Relaxed structures from a DFT study of CoCp(CO)2 adsorbed on Co/Si-terminated CoSi2(110)

They can include metastable forms and reference structures, such as a clean host or a free molecule. Learned potentials proposed many of the starting structures, and made any amorphous part.

A slab (C7Co41H5O2Si80), relaxed in rev-vdW-DF2 with the first 72 atoms held:
135
Lattice="13.1029 0 0 -4.3676 12.3535 0 0 0 25" pbc="T T F"
Co 0 0 6
Co 6.551 0 6
Si 2.184 0.772 6
Si 8.735 0.772 6
Si 0 2.316 6
Si 6.551 2.316 6
Co 2.184 3.088 6
Co 8.735 3.088 6
Si 4.368 3.861 6
Si 10.919 3.861 6
Si 2.184 5.405 6
Si 8.735 5.405 6
Co -2.184 6.177 6
Co 4.368 6.177 6
Si 0 6.949 6
Si 6.551 6.949 6
Si -2.184 8.493 6
Si 4.368 8.493 6
Co 0 9.265 6
Co 6.552 9.265 6
Si 2.184 10.037 6
Si 8.735 10.037 6
Si 0 11.581 6
Si 6.551 11.581 6
Co 3.276 0 7.891
Co 9.827 0 7.891
Si 5.46 0.772 7.891
Si 12.011 0.772 7.891
Si 3.276 2.316 7.891
Si 9.827 2.316 7.891
Co -1.092 3.088 7.891
Co 5.459 3.088 7.891
Si 1.092 3.861 7.891
Si 7.643 3.861 7.891
Si -1.092 5.405 7.891
Si 5.46 5.405 7.891
Co 1.092 6.177 7.891
Co 7.643 6.177 7.891
Si 3.276 6.949 7.891
Si 9.827 6.949 7.891
Si 1.092 8.493 7.891
Si 7.643 8.493 7.891
Co -3.276 9.265 7.891
Co 3.276 9.265 7.891
Si -1.092 10.037 7.891
Si 5.46 10.037 7.891
Si -3.276 11.581 7.891
Si 3.276 11.581 7.891
Co 0 0 9.783
Co 6.551 0 9.783
Si 2.184 0.772 9.783
Si 8.735 0.772 9.783
Si 0 2.316 9.783
Si 6.551 2.316 9.783
Co 2.184 3.088 9.783
Co 8.735 3.088 9.783
Si 4.368 3.861 9.783
Si 10.919 3.861 9.783
Si 2.184 5.405 9.783
Si 8.735 5.405 9.783
Co -2.184 6.177 9.783
Co 4.368 6.177 9.783
Si 0 6.949 9.783
Si 6.551 6.949 9.783
Si -2.184 8.493 9.783
Si 4.368 8.493 9.783
Co 0 9.265 9.783
Co 6.552 9.265 9.783
Si 2.184 10.037 9.783
Si 8.735 10.037 9.783
Si 0 11.581 9.783
Si 6.551 11.581 9.783
Co 9.828 0.003 11.611
Co 5.442 3.086 11.629
Co 7.653 6.169 11.625
Co 3.273 9.288 11.645
Co 9.819 9.283 11.634
Co 3.257 0.008 11.671
Si 12.019 0.735 11.722
Si 5.475 0.773 11.692
Si 9.803 2.324 11.71
Si 3.248 2.358 11.726
Co -1.08 3.065 11.661
Si 1.121 3.835 11.726
Si 7.644 3.841 11.698
Si -1.123 5.391 11.691
Si 5.466 5.405 11.67
Co 1.105 6.155 11.745
Si 3.297 6.974 11.67
Si 9.827 6.961 11.679
Si 1.093 8.513 11.685
Si 7.63 8.498 11.697
Si -1.09 10.029 11.686
Si 5.473 10.031 11.688
Si -3.323 11.597 11.725
Si 3.27 11.613 11.706
Si -0.119 7.041 13.408
Si 2.237 0.749 13.492
Si 4.418 3.871 13.543
Si 8.682 5.402 13.55
Co 4.397 6.188 13.512
Co 10.864 6.191 13.542
Si 6.585 6.944 13.533
Si 4.363 8.486 13.532
Si 2.189 10.047 13.533
Si 8.745 10.017 13.548
Si 0.047 11.596 13.516
Si 6.462 11.577 13.536
Co 6.571 0.037 13.581
Si 8.798 0.732 13.571
Si -0.088 2.349 13.55
Si 6.493 2.355 13.56
Co 8.703 3.072 13.584
Si 10.892 3.86 13.553
Si 2.263 5.343 13.551
Si -2.23 8.536 13.581
Co -0.006 9.298 13.563
Co 6.55 9.263 13.566
Co 2.167 3.061 13.713
Co 8.628 12.345 13.718
Co 1.164 1.379 15.328
C 1.75 4.636 15.425
C 12.709 0.367 15.624
H 2.54 5.305 15.828
H -0.145 5.84 15.796
C 2.082 3.226 15.955
C 0.403 4.915 15.97
C 2.151 0.318 16.327
H 3.109 3.026 16.262
O 11.977 0.082 16.499
C -0.048 3.865 16.71
C 0.973 2.842 16.803
O -1.603 11.961 16.999
H -1.012 3.817 17.215
H 1.096 2.275 17.727

A slab (C7Co41H5O2Si80), relaxed in rev-vdW-DF2 with the first 72 atoms held:
135
Lattice="13.1029 0 0 -4.3676 12.3535 0 0 0 25" pbc="T T F"
Co 0 0 6
Co 6.551 0 6
Si 2.184 0.772 6
Si 8.735 0.772 6
Si 0 2.316 6
Si 6.551 2.316 6
Co 2.184 3.088 6
Co 8.735 3.088 6
Si 4.368 3.861 6
Si 10.919 3.861 6
Si 2.184 5.405 6
Si 8.735 5.405 6
Co -2.184 6.177 6
Co 4.368 6.177 6
Si 0 6.949 6
Si 6.551 6.949 6
Si -2.184 8.493 6
Si 4.368 8.493 6
Co 0 9.265 6
Co 6.552 9.265 6
Si 2.184 10.037 6
Si 8.735 10.037 6
Si 0 11.581 6
Si 6.551 11.581 6
Co 3.276 0 7.891
Co 9.827 0 7.891
Si 5.46 0.772 7.891
Si 12.011 0.772 7.891
Si 3.276 2.316 7.891
Si 9.827 2.316 7.891
Co -1.092 3.088 7.891
Co 5.459 3.088 7.891
Si 1.092 3.861 7.891
Si 7.643 3.861 7.891
Si -1.092 5.405 7.891
Si 5.46 5.405 7.891
Co 1.092 6.177 7.891
Co 7.643 6.177 7.891
Si 3.276 6.949 7.891
Si 9.827 6.949 7.891
Si 1.092 8.493 7.891
Si 7.643 8.493 7.891
Co -3.276 9.265 7.891
Co 3.276 9.265 7.891
Si -1.092 10.037 7.891
Si 5.46 10.037 7.891
Si -3.276 11.581 7.891
Si 3.276 11.581 7.891
Co 0 0 9.783
Co 6.551 0 9.783
Si 2.184 0.772 9.783
Si 8.735 0.772 9.783
Si 0 2.316 9.783
Si 6.551 2.316 9.783
Co 2.184 3.088 9.783
Co 8.735 3.088 9.783
Si 4.368 3.861 9.783
Si 10.919 3.861 9.783
Si 2.184 5.405 9.783
Si 8.735 5.405 9.783
Co -2.184 6.177 9.783
Co 4.368 6.177 9.783
Si 0 6.949 9.783
Si 6.551 6.949 9.783
Si -2.184 8.493 9.783
Si 4.368 8.493 9.783
Co 0 9.265 9.783
Co 6.552 9.265 9.783
Si 2.184 10.037 9.783
Si 8.735 10.037 9.783
Si 0 11.581 9.783
Si 6.551 11.581 9.783
Co 3.281 -0.001 11.632
Co 9.826 0.002 11.626
Co 12 3.075 11.634
Co 7.629 6.174 11.618
Si 5.479 0.776 11.696
Si 12.02 0.753 11.702
Si 3.255 2.312 11.677
Si 9.807 2.324 11.705
Co 5.448 3.116 11.674
Si 1.085 3.826 11.682
Si 7.658 3.851 11.708
Si -1.107 5.402 11.706
Si 5.432 5.441 11.728
Si 3.31 6.947 11.703
Si 9.815 6.938 11.673
Si 1.081 8.504 11.707
Si 7.635 8.503 11.688
Co -3.268 9.254 11.652
Co 3.288 9.258 11.656
Si -1.096 10.041 11.664
Si 5.481 10.037 11.697
Si -3.286 11.583 11.696
Si 3.27 11.594 11.695
Co 1.092 6.179 11.763
Si 2.224 5.351 13.448
Si 2.182 0.747 13.515
Si 8.779 0.751 13.543
Si -0.014 2.309 13.516
Si 10.921 3.847 13.533
Co 10.834 6.153 13.519
Si 6.611 6.964 13.525
Si 4.39 8.502 13.529
Co -0.03 9.349 13.513
Si 8.766 10.02 13.531
Si 2.175 10.069 13.503
Si 0.012 11.638 13.541
Si 6.52 11.605 13.546
Co 6.574 0.028 13.581
Si 6.542 2.329 13.563
Co 2.174 3.033 13.56
Co 8.725 3.074 13.593
Si 4.391 3.769 13.565
Si 8.657 5.405 13.568
Si -0.039 6.978 13.647
Si -2.158 8.463 13.558
Co 6.574 9.286 13.571
Co 8.728 12.331 13.582
Co 4.419 6.208 13.697
Co 3.252 4.73 15.325
C 0.49 6.604 15.529
C 4.64 5.928 15.671
H 0.659 4.391 15.987
C 1.2 5.336 15.971
H -0.536 6.554 15.954
H 1.056 8.748 16.08
C 1.268 7.686 16.205
C 3.578 3.311 16.321
O 5.345 6.33 16.521
C 2.183 5.702 16.928
O 3.788 2.381 16.975
C 2.238 7.16 16.99
H 2.944 7.72 17.601
H 2.484 5.083 17.772

A slab (C7Co41H5O2Si80), relaxed in rev-vdW-DF2 with the first 72 atoms held:
135
Lattice="13.1029 0 0 -4.3676 12.3535 0 0 0 25" pbc="T T F"
Co 0 0 6
Co 6.551 0 6
Si 2.184 0.772 6
Si 8.735 0.772 6
Si 0 2.316 6
Si 6.551 2.316 6
Co 2.184 3.088 6
Co 8.735 3.088 6
Si 4.368 3.861 6
Si 10.919 3.861 6
Si 2.184 5.405 6
Si 8.735 5.405 6
Co -2.184 6.177 6
Co 4.368 6.177 6
Si 0 6.949 6
Si 6.551 6.949 6
Si -2.184 8.493 6
Si 4.368 8.493 6
Co 0 9.265 6
Co 6.552 9.265 6
Si 2.184 10.037 6
Si 8.735 10.037 6
Si 0 11.581 6
Si 6.551 11.581 6
Co 3.276 0 7.891
Co 9.827 0 7.891
Si 5.46 0.772 7.891
Si 12.011 0.772 7.891
Si 3.276 2.316 7.891
Si 9.827 2.316 7.891
Co -1.092 3.088 7.891
Co 5.459 3.088 7.891
Si 1.092 3.861 7.891
Si 7.643 3.861 7.891
Si -1.092 5.405 7.891
Si 5.46 5.405 7.891
Co 1.092 6.177 7.891
Co 7.643 6.177 7.891
Si 3.276 6.949 7.891
Si 9.827 6.949 7.891
Si 1.092 8.493 7.891
Si 7.643 8.493 7.891
Co -3.276 9.265 7.891
Co 3.276 9.265 7.891
Si -1.092 10.037 7.891
Si 5.46 10.037 7.891
Si -3.276 11.581 7.891
Si 3.276 11.581 7.891
Co 0 0 9.783
Co 6.551 0 9.783
Si 2.184 0.772 9.783
Si 8.735 0.772 9.783
Si 0 2.316 9.783
Si 6.551 2.316 9.783
Co 2.184 3.088 9.783
Co 8.735 3.088 9.783
Si 4.368 3.861 9.783
Si 10.919 3.861 9.783
Si 2.184 5.405 9.783
Si 8.735 5.405 9.783
Co -2.184 6.177 9.783
Co 4.368 6.177 9.783
Si 0 6.949 9.783
Si 6.551 6.949 9.783
Si -2.184 8.493 9.783
Si 4.368 8.493 9.783
Co 0 9.265 9.783
Co 6.552 9.265 9.783
Si 2.184 10.037 9.783
Si 8.735 10.037 9.783
Si 0 11.581 9.783
Si 6.551 11.581 9.783
Co 3.28 0 11.633
Co 9.826 0.003 11.627
Co 12.001 3.076 11.634
Co 7.63 6.175 11.618
Si 5.479 0.776 11.696
Si 12.021 0.754 11.702
Si 3.255 2.313 11.677
Si 9.808 2.324 11.705
Co 5.449 3.116 11.675
Si 1.085 3.827 11.682
Si 7.659 3.852 11.708
Si -1.106 5.402 11.705
Si 5.434 5.44 11.727
Si 3.311 6.947 11.703
Si 9.816 6.938 11.674
Si 1.082 8.504 11.707
Si 7.636 8.504 11.687
Co -3.267 9.254 11.653
Co 3.289 9.257 11.656
Si -1.096 10.041 11.664
Si 5.481 10.037 11.697
Si -3.286 11.583 11.696
Si 3.27 11.594 11.695
Co 1.092 6.179 11.765
Si 2.227 5.351 13.448
Si 2.182 0.748 13.515
Si 8.78 0.752 13.544
Si -0.014 2.311 13.517
Si 10.924 3.848 13.534
Co 10.839 6.154 13.52
Si 6.613 6.966 13.523
Si 4.391 8.502 13.529
Co -0.029 9.35 13.512
Si 8.766 10.021 13.531
Si 2.176 10.069 13.501
Si 0.012 11.639 13.542
Si 6.52 11.606 13.546
Co 6.575 0.028 13.58
Si 6.545 2.328 13.562
Co 2.174 3.035 13.561
Co 8.727 3.076 13.592
Si 4.391 3.769 13.562
Si 8.661 5.406 13.567
Si -2.156 8.464 13.558
Co 6.574 9.287 13.571
Co 8.729 12.332 13.582
Co 4.424 6.207 13.695
Si -0.035 6.979 13.652
Co 3.259 4.729 15.324
C 0.506 6.618 15.535
C 4.659 5.914 15.665
H 0.674 4.41 16.016
C 1.218 5.352 15.983
H -0.519 6.572 15.965
H 1.077 8.766 16.065
C 1.291 7.705 16.195
C 3.571 3.307 16.32
O 5.374 6.305 16.511
C 2.212 5.726 16.926
O 3.776 2.376 16.974
C 2.269 7.184 16.974
H 2.983 7.75 17.572
H 2.522 5.115 17.773

A slab (C7Co41H5O2Si80), relaxed in rev-vdW-DF2 with the first 72 atoms held:
135
Lattice="13.1029 0 0 -4.3676 12.3535 0 0 0 25" pbc="T T F"
Co 0 0 6
Co 6.551 0 6
Si 2.184 0.772 6
Si 8.735 0.772 6
Si 0 2.316 6
Si 6.551 2.316 6
Co 2.184 3.088 6
Co 8.735 3.088 6
Si 4.368 3.861 6
Si 10.919 3.861 6
Si 2.184 5.405 6
Si 8.735 5.405 6
Co -2.184 6.177 6
Co 4.368 6.177 6
Si 0 6.949 6
Si 6.551 6.949 6
Si -2.184 8.493 6
Si 4.368 8.493 6
Co 0 9.265 6
Co 6.552 9.265 6
Si 2.184 10.037 6
Si 8.735 10.037 6
Si 0 11.581 6
Si 6.551 11.581 6
Co 3.276 0 7.891
Co 9.827 0 7.891
Si 5.46 0.772 7.891
Si 12.011 0.772 7.891
Si 3.276 2.316 7.891
Si 9.827 2.316 7.891
Co -1.092 3.088 7.891
Co 5.459 3.088 7.891
Si 1.092 3.861 7.891
Si 7.643 3.861 7.891
Si -1.092 5.405 7.891
Si 5.46 5.405 7.891
Co 1.092 6.177 7.891
Co 7.643 6.177 7.891
Si 3.276 6.949 7.891
Si 9.827 6.949 7.891
Si 1.092 8.493 7.891
Si 7.643 8.493 7.891
Co -3.276 9.265 7.891
Co 3.276 9.265 7.891
Si -1.092 10.037 7.891
Si 5.46 10.037 7.891
Si -3.276 11.581 7.891
Si 3.276 11.581 7.891
Co 0 0 9.783
Co 6.551 0 9.783
Si 2.184 0.772 9.783
Si 8.735 0.772 9.783
Si 0 2.316 9.783
Si 6.551 2.316 9.783
Co 2.184 3.088 9.783
Co 8.735 3.088 9.783
Si 4.368 3.861 9.783
Si 10.919 3.861 9.783
Si 2.184 5.405 9.783
Si 8.735 5.405 9.783
Co -2.184 6.177 9.783
Co 4.368 6.177 9.783
Si 0 6.949 9.783
Si 6.551 6.949 9.783
Si -2.184 8.493 9.783
Si 4.368 8.493 9.783
Co 0 9.265 9.783
Co 6.552 9.265 9.783
Si 2.184 10.037 9.783
Si 8.735 10.037 9.783
Si 0 11.581 9.783
Si 6.551 11.581 9.783
Co 9.827 0.003 11.611
Co 5.443 3.085 11.628
Co 7.654 6.169 11.625
Co 3.273 9.288 11.645
Co 9.819 9.284 11.635
Co 3.256 0.008 11.671
Si 12.018 0.737 11.723
Si 5.475 0.772 11.692
Si 9.804 2.325 11.711
Si 3.249 2.357 11.726
Co -1.08 3.065 11.657
Si 1.121 3.834 11.727
Si 7.644 3.841 11.698
Si -1.123 5.39 11.692
Si 5.468 5.405 11.668
Co 1.106 6.154 11.746
Si 3.297 6.974 11.67
Si 9.828 6.961 11.681
Si 1.092 8.512 11.685
Si 7.63 8.498 11.697
Si -1.09 10.029 11.687
Si 5.473 10.031 11.688
Si -3.323 11.598 11.725
Si 3.269 11.613 11.707
Si -0.116 7.038 13.412
Si 2.235 0.747 13.493
Si 4.421 3.87 13.542
Si 8.683 5.403 13.55
Co 4.4 6.188 13.51
Co 10.866 6.189 13.545
Si 6.587 6.945 13.533
Si 4.364 8.486 13.532
Si 2.188 10.047 13.533
Si 8.744 10.02 13.547
Si 0.046 11.595 13.517
Si 6.46 11.577 13.534
Co 6.57 0.036 13.581
Si 8.796 0.733 13.571
Si -0.091 2.358 13.554
Si 6.496 2.354 13.56
Co 8.705 3.074 13.584
Si 10.898 3.857 13.558
Si 2.266 5.342 13.552
Si -2.229 8.534 13.579
Co -0.006 9.296 13.564
Co 6.55 9.264 13.566
Co 2.17 3.059 13.714
Co 8.623 12.349 13.719
Co 1.161 1.381 15.328
C 1.773 4.632 15.43
C 12.679 0.404 15.61
H 2.573 5.294 15.825
H -0.109 5.848 15.82
C 2.101 3.218 15.952
C 0.434 4.919 15.988
C 2.111 0.287 16.327
H 3.13 3.009 16.25
O 11.928 0.153 16.48
C -0.017 3.87 16.729
C 0.998 2.84 16.81
O -1.675 11.901 16.996
H -0.976 3.826 17.244
H 1.126 2.27 17.731
